Relaxed structures: F-43m AlSb(110) on F-43m InP(100)

4 cells of AlSb(110) on 6 of InP(100), with [1-10] along [01-1]; the film is strained by +1.3% and −4.5% in the plane and +0.6% along its normal. The learned potential PET-MAD placed the film on the substrate, for up to three pairs of terminations. DFT then relaxed up to 6 Å on each side of the interface, with the rest of the substrate held and the rest of the film rigid, and the same atoms of each slab alone.

The interface (44 Al, 48 In, 48 P and 44 Sb atoms), relaxed in r2SCAN+rVV10:
184
Lattice="0 8.3241 0 -12.4861 -4.162 0 0 0 60.48" pbc="T T F"
In -8.325 0.005 7.493
In -0.001 0.005 7.493
In -4.163 4.167 7.493
P -8.323 -2.378 7.698
P -4.161 1.784 7.698
P -8.323 2.387 7.701
P 0.001 2.387 7.701
P 0.001 5.946 7.698
P -4.161 6.549 7.701
In -10.404 -2.082 9.253
In -6.246 -2.082 9.254
In -10.409 2.08 9.254
In -6.242 2.08 9.253
In -2.084 2.08 9.254
In -2.08 6.242 9.253
P -10.398 -0.002 10.742
P -6.25 -0.001 10.742
P -2.074 -0.002 10.742
P -10.412 4.161 10.742
P -6.236 4.16 10.742
P -2.088 4.161 10.742
In -8.324 0 12.205
In -4.162 0 12.205
In 0 0 12.205
In -8.324 4.162 12.205
In -4.162 4.162 12.205
In 0 4.162 12.205
P -8.324 -2.081 13.677
P -8.324 2.081 13.677
P -4.162 2.081 13.677
P 0 2.081 13.677
P -4.162 6.243 13.677
P 0 6.243 13.677
In -10.405 -2.081 15.148
In -6.243 -2.081 15.148
In -10.405 2.081 15.148
In -6.243 2.081 15.148
In -2.081 2.081 15.148
In -2.081 6.243 15.148
P -10.405 0 16.62
P -6.243 0 16.62
P -2.081 0 16.62
P -10.405 4.162 16.62
P -6.243 4.162 16.62
P -2.081 4.162 16.62
In -8.324 0 18.091
In -4.162 0 18.091
In 0 0 18.091
In -8.324 4.162 18.091
In -4.162 4.162 18.091
In 0 4.162 18.091
P -8.324 -2.081 19.563
P -8.324 2.081 19.563
P -4.162 2.081 19.563
P 0 2.081 19.563
P -4.162 6.243 19.563
P 0 6.243 19.563
In -10.405 -2.081 21.034
In -6.243 -2.081 21.034
In -10.405 2.081 21.034
In -6.243 2.081 21.034
In -2.081 2.081 21.034
In -2.081 6.243 21.034
P -10.405 0 22.506
P -6.243 0 22.506
P -2.081 0 22.506
P -10.405 4.162 22.506
P -6.243 4.162 22.506
P -2.081 4.162 22.506
In -8.324 0 23.977
In -4.162 0 23.977
In 0 0 23.977
In -8.324 4.162 23.977
In -4.162 4.162 23.977
In 0 4.162 23.977
P -8.435 -2.099 25.318
P -8.434 2.098 25.318
P -4.084 2.09 25.444
P -4.085 6.233 25.445
P -12.477 -2.052 25.603
P -12.477 2.051 25.603
In -6.314 -2.095 26.64
In -6.312 2.091 26.639
In -10.292 -2.244 27.05
In -2.112 2.147 27.112
In -10.292 2.244 27.05
In -2.112 6.172 27.111
P -6.437 -0.002 27.984
P -6.548 4.159 28.026
P -9.501 0 28.243
P -2.231 -0.004 28.519
P -10.589 4.162 28.71
P -2.563 4.159 28.781
In -11.574 -0.002 29.482
In -4.514 -0.003 29.569
Al -4.846 4.16 29.562
In -8.327 4.163 29.947
Al -7.71 0 30.029
Al -1.333 -0.006 30.662
Sb -5.948 2.081 30.923
Sb -5.954 6.235 30.922
Sb -0.022 2.158 31.141
Al -1.744 4.155 31.09
Sb -0.024 6.154 31.146
Sb -9.04 -0.01 32.709
Sb -9.143 4.151 32.822
Sb -2.9 -0.01 32.967
Al -10.704 -2.039 33.071
Al -10.704 2.018 33.074
Al -4.65 1.96 33.209
Sb -3.225 4.152 33.235
Al -4.652 6.344 33.208
Al -7.81 -0.012 35.125
Al -7.723 4.15 35.14
Sb -12.288 -2.09 35.219
Al -1.418 -0.014 35.194
Sb -12.289 2.062 35.221
Al -1.435 4.148 35.215
Sb -6.184 -2.052 35.318
Sb -6.184 2.027 35.317
Al -10.813 -2.093 37.406
Sb -9.204 -0.013 37.406
Sb -2.961 -0.013 37.406
Al -10.813 2.069 37.406
Al -4.57 2.069 37.406
Sb -9.204 4.149 37.406
Sb -2.961 4.149 37.406
Al -4.57 6.231 37.406
Sb -12.325 -2.094 39.598
Al -7.691 -0.012 39.598
Al -1.448 -0.012 39.598
Sb -12.325 2.068 39.598
Sb -6.082 2.068 39.598
Al -7.691 4.15 39.598
Al -1.448 4.15 39.598
Sb -6.082 6.23 39.598
Al -10.813 -2.093 41.791
Sb -9.204 -0.013 41.79
Sb -2.961 -0.013 41.79
Al -10.813 2.069 41.791
Al -4.57 2.069 41.791
Sb -9.204 4.149 41.79
Sb -2.961 4.149 41.79
Al -4.57 6.231 41.791
Sb -12.325 -2.094 43.982
Al -7.691 -0.012 43.983
Al -1.448 -0.012 43.983
Sb -12.325 2.068 43.982
Sb -6.082 2.068 43.982
Al -7.691 4.15 43.983
Al -1.448 4.15 43.983
Sb -6.082 6.23 43.982
Al -10.813 -2.093 46.175
Sb -9.204 -0.013 46.174
Sb -2.961 -0.013 46.174
Al -10.813 2.069 46.175
Al -4.57 2.069 46.175
Sb -9.204 4.149 46.174
Sb -2.961 4.149 46.174
Al -4.57 6.231 46.175
Al -7.676 -0.006 48.339
Al -1.433 -0.006 48.339
Al -7.676 4.156 48.339
Al -1.433 4.156 48.339
Sb -12.3 -2.086 48.388
Sb -12.3 2.076 48.388
Sb -6.057 2.076 48.388
Sb -6.057 6.238 48.388
Sb -9.22 0 50.505
Sb -2.977 0 50.505
Sb -9.22 4.162 50.505
Sb -2.977 4.162 50.505
Al -10.846 -2.081 50.656
Al -10.846 2.081 50.656
Al -4.603 2.081 50.656
Al -4.603 6.243 50.656
Al -7.183 -0.002 52.161
Al -0.939 -0.002 52.161
Al -7.183 4.16 52.161
Al -0.939 4.16 52.161
Sb -12.113 -2.083 53.008
Sb -12.113 2.079 53.008
Sb -5.87 2.079 53.008
Sb -5.87 6.241 53.008

The strained slab of F-43m AlSb(110) alone (44 Al and 44 Sb atoms), relaxed in r2SCAN+rVV10:
88
Lattice="0 8.3241 0 -12.4861 -4.162 0 0 0 35.84" pbc="T T F"
Sb -10.26 -0.604 6.702
Sb -4.017 -0.603 6.702
Sb -10.259 3.558 6.701
Sb -4.017 3.559 6.702
Al -11.57 -2.685 7.549
Al -11.57 1.478 7.549
Al -5.327 1.478 7.549
Al -5.328 5.64 7.55
Al -8.99 -0.602 9.054
Al -2.746 -0.601 9.055
Al -8.99 3.561 9.054
Al -2.747 3.561 9.054
Sb -7.365 1.48 9.204
Sb -1.121 1.48 9.204
Sb -7.364 5.641 9.205
Sb -1.121 5.642 9.204
Sb -10.442 -0.607 11.323
Sb -4.199 -0.607 11.323
Sb -10.442 3.555 11.323
Sb -4.199 3.555 11.323
Al -12.062 -2.688 11.371
Al -12.061 1.474 11.371
Al -5.818 1.474 11.371
Al -5.818 5.636 11.371
Al -8.956 -0.614 13.537
Al -2.713 -0.614 13.537
Sb -7.347 1.467 13.536
Sb -1.104 1.467 13.536
Al -8.956 3.548 13.537
Al -2.713 3.548 13.537
Sb -7.347 5.629 13.536
Sb -1.104 5.629 13.536
Al -12.078 -2.695 15.729
Sb -10.469 -0.614 15.728
Sb -4.226 -0.614 15.728
Al -12.078 1.467 15.729
Al -5.835 1.467 15.729
Sb -10.469 3.548 15.728
Sb -4.226 3.548 15.728
Al -5.835 5.629 15.729
Al -8.956 -0.614 17.921
Al -2.713 -0.614 17.921
Sb -7.347 1.467 17.92
Sb -1.104 1.467 17.92
Al -8.956 3.548 17.921
Al -2.713 3.548 17.921
Sb -7.347 5.629 17.92
Sb -1.104 5.629 17.92
Al -12.078 -2.695 20.113
Sb -10.469 -0.614 20.112
Sb -4.226 -0.614 20.112
Al -12.078 1.467 20.113
Al -5.835 1.467 20.113
Sb -10.469 3.548 20.112
Sb -4.226 3.548 20.112
Al -5.835 5.629 20.113
Al -8.956 -0.614 22.305
Al -2.713 -0.614 22.305
Sb -7.347 1.467 22.305
Sb -1.104 1.467 22.305
Al -8.956 3.548 22.305
Al -2.713 3.548 22.305
Sb -7.347 5.629 22.305
Sb -1.104 5.629 22.305
Al -12.063 -2.688 24.47
Sb -10.443 -0.607 24.518
Sb -4.2 -0.607 24.518
Al -12.063 1.474 24.47
Al -5.82 1.474 24.47
Sb -10.443 3.555 24.518
Sb -4.2 3.555 24.518
Al -5.82 5.636 24.47
Sb -7.364 1.479 26.636
Sb -1.121 1.479 26.636
Sb -7.364 5.641 26.636
Sb -1.121 5.641 26.636
Al -8.989 -0.601 26.786
Al -2.746 -0.601 26.786
Al -8.989 3.561 26.786
Al -2.746 3.561 26.786
Al -11.569 -2.684 28.291
Al -11.569 1.478 28.291
Al -5.326 1.478 28.291
Al -5.326 5.64 28.291
Sb -10.257 -0.604 29.139
Sb -4.014 -0.604 29.139
Sb -10.257 3.558 29.139
Sb -4.014 3.558 29.139

The interface (44 Al, 48 In, 48 P and 44 Sb atoms), relaxed in r2SCAN+rVV10:
184
Lattice="0 8.3241 0 -12.4861 -4.162 0 0 0 60.48" pbc="T T F"
P -8.32 -2.136 6.56
P -12.482 2.026 6.56
P -4.158 2.026 6.56
In -9.93 -2.075 8.382
In -6.722 -2.071 8.392
In -10.884 2.091 8.392
In -5.768 2.087 8.382
In -2.56 2.091 8.392
In -1.606 6.25 8.382
P -10.405 0.005 9.79
P -6.248 0.008 9.794
P -2.081 0.005 9.79
P -10.41 4.17 9.794
P -6.243 4.167 9.79
P -2.086 4.17 9.794
In -8.328 0.025 11.289
In -4.164 -0.025 11.285
In -0.003 0.025 11.289
In -8.326 4.137 11.285
In -0.002 4.137 11.285
In -4.165 4.187 11.289
P -8.324 -2.081 12.753
P -8.324 2.081 12.753
P -4.162 2.081 12.753
P 0 2.081 12.753
P -4.162 6.243 12.753
P 0 6.243 12.753
In -10.405 -2.081 14.225
In -6.243 -2.081 14.225
In -10.405 2.081 14.225
In -6.243 2.081 14.225
In -2.081 2.081 14.225
In -2.081 6.243 14.225
P -10.405 0 15.696
P -6.243 0 15.696
P -2.081 0 15.696
P -10.405 4.162 15.696
P -6.243 4.162 15.696
P -2.081 4.162 15.696
In -8.324 0 17.168
In -4.162 0 17.168
In 0 0 17.168
In -8.324 4.162 17.168
In -4.162 4.162 17.168
In 0 4.162 17.168
P -8.324 -2.081 18.639
P -8.324 2.081 18.639
P -4.162 2.081 18.639
P 0 2.081 18.639
P -4.162 6.243 18.639
P 0 6.243 18.639
In -10.405 -2.081 20.111
In -6.243 -2.081 20.111
In -10.405 2.081 20.111
In -6.243 2.081 20.111
In -2.081 2.081 20.111
In -2.081 6.243 20.111
P -10.405 0 21.582
P -6.243 0 21.582
P -2.081 0 21.582
P -10.405 4.162 21.582
P -6.243 4.162 21.582
P -2.081 4.162 21.582
In -8.324 0 23.054
In -4.162 0 23.054
In 0 0 23.054
In -8.324 4.162 23.054
In -4.162 4.162 23.054
In 0 4.162 23.054
P -8.324 -2.081 24.525
P -8.324 2.081 24.525
P -4.162 2.081 24.525
P 0 2.081 24.525
P -4.162 6.243 24.525
P 0 6.243 24.525
In -10.393 -2.034 25.999
In -6.228 -2.018 26.023
In -10.409 2.014 26.009
In -6.257 2.147 26.016
In -2.076 2.066 25.994
In -2.101 6.114 25.953
P -2.176 -0.132 27.336
P -6.19 0.067 27.49
P -10.315 4.148 27.457
P -2.059 4.135 27.509
P -6.154 4.246 27.517
P -10.478 -0.013 27.577
In -0.045 0.317 28.527
In -8.299 0.195 28.881
In -4.06 0.633 28.907
In -4.089 3.428 28.904
In -8.24 4.357 28.952
In -0.104 4.126 29.157
P -0.898 1.848 30.213
P -8.167 -1.831 30.46
P -8.171 2.295 30.457
Al -11.875 1.043 31.506
Sb -4.533 -0.207 31.608
Sb -4.541 3.995 31.658
Al -11.843 -2.932 31.791
Al -6.202 6.098 31.844
Al -6.191 1.924 31.881
Sb -10.244 3.082 31.859
Sb -10.074 -1.027 32.018
Al -2.767 -0.555 33.688
Al -2.752 3.6 33.704
Sb -1.07 5.642 33.666
Sb -1.082 1.473 33.865
Sb -7.321 1.488 34.215
Al -8.959 3.498 34.167
Sb -7.325 5.57 34.181
Al -8.821 -0.647 34.286
Al -12.206 1.507 36.042
Al -12.168 -2.658 36.127
Sb -4.112 -0.661 36.06
Sb -4.083 3.52 36.073
Sb -10.581 -0.563 36.224
Al -5.686 1.446 36.247
Sb -10.584 3.577 36.219
Al -5.707 5.575 36.234
Al -8.949 -0.615 38.342
Al -2.706 -0.615 38.342
Sb -7.339 1.465 38.341
Sb -1.096 1.465 38.341
Al -8.949 3.547 38.342
Al -2.706 3.547 38.342
Sb -7.339 5.627 38.341
Sb -1.096 5.627 38.341
Al -12.07 -2.696 40.534
Sb -10.461 -0.616 40.533
Sb -4.218 -0.616 40.533
Al -12.07 1.466 40.534
Al -5.827 1.466 40.534
Sb -10.461 3.546 40.533
Sb -4.218 3.546 40.533
Al -5.827 5.628 40.534
Al -8.949 -0.615 42.726
Al -2.706 -0.615 42.726
Sb -7.339 1.465 42.726
Sb -1.096 1.465 42.726
Al -8.949 3.547 42.726
Al -2.706 3.547 42.726
Sb -7.339 5.627 42.726
Sb -1.096 5.627 42.726
Al -12.07 -2.696 44.918
Sb -10.461 -0.616 44.918
Sb -4.218 -0.616 44.918
Al -12.07 1.466 44.918
Al -5.827 1.466 44.918
Sb -10.461 3.546 44.918
Sb -4.218 3.546 44.918
Al -5.827 5.628 44.918
Al -8.949 -0.615 47.11
Al -2.706 -0.615 47.11
Sb -7.339 1.465 47.11
Sb -1.096 1.465 47.11
Al -8.949 3.547 47.11
Al -2.706 3.547 47.11
Sb -7.339 5.627 47.11
Sb -1.096 5.627 47.11
Al -12.055 -2.69 49.275
Sb -10.436 -0.608 49.324
Sb -4.192 -0.608 49.324
Al -12.055 1.472 49.275
Al -5.812 1.473 49.275
Sb -10.436 3.554 49.324
Sb -4.192 3.554 49.324
Al -5.812 5.635 49.275
Sb -7.356 1.478 51.441
Sb -1.113 1.478 51.441
Sb -7.356 5.64 51.441
Sb -1.113 5.64 51.441
Al -8.981 -0.603 51.592
Al -2.738 -0.603 51.592
Al -8.981 3.559 51.592
Al -2.738 3.559 51.592
Al -11.561 -2.686 53.096
Al -11.561 1.476 53.096
Al -5.318 1.476 53.096
Al -5.318 5.638 53.096
Sb -10.249 -0.605 53.944
Sb -4.006 -0.605 53.944
Sb -10.249 3.557 53.944
Sb -4.006 3.557 53.944
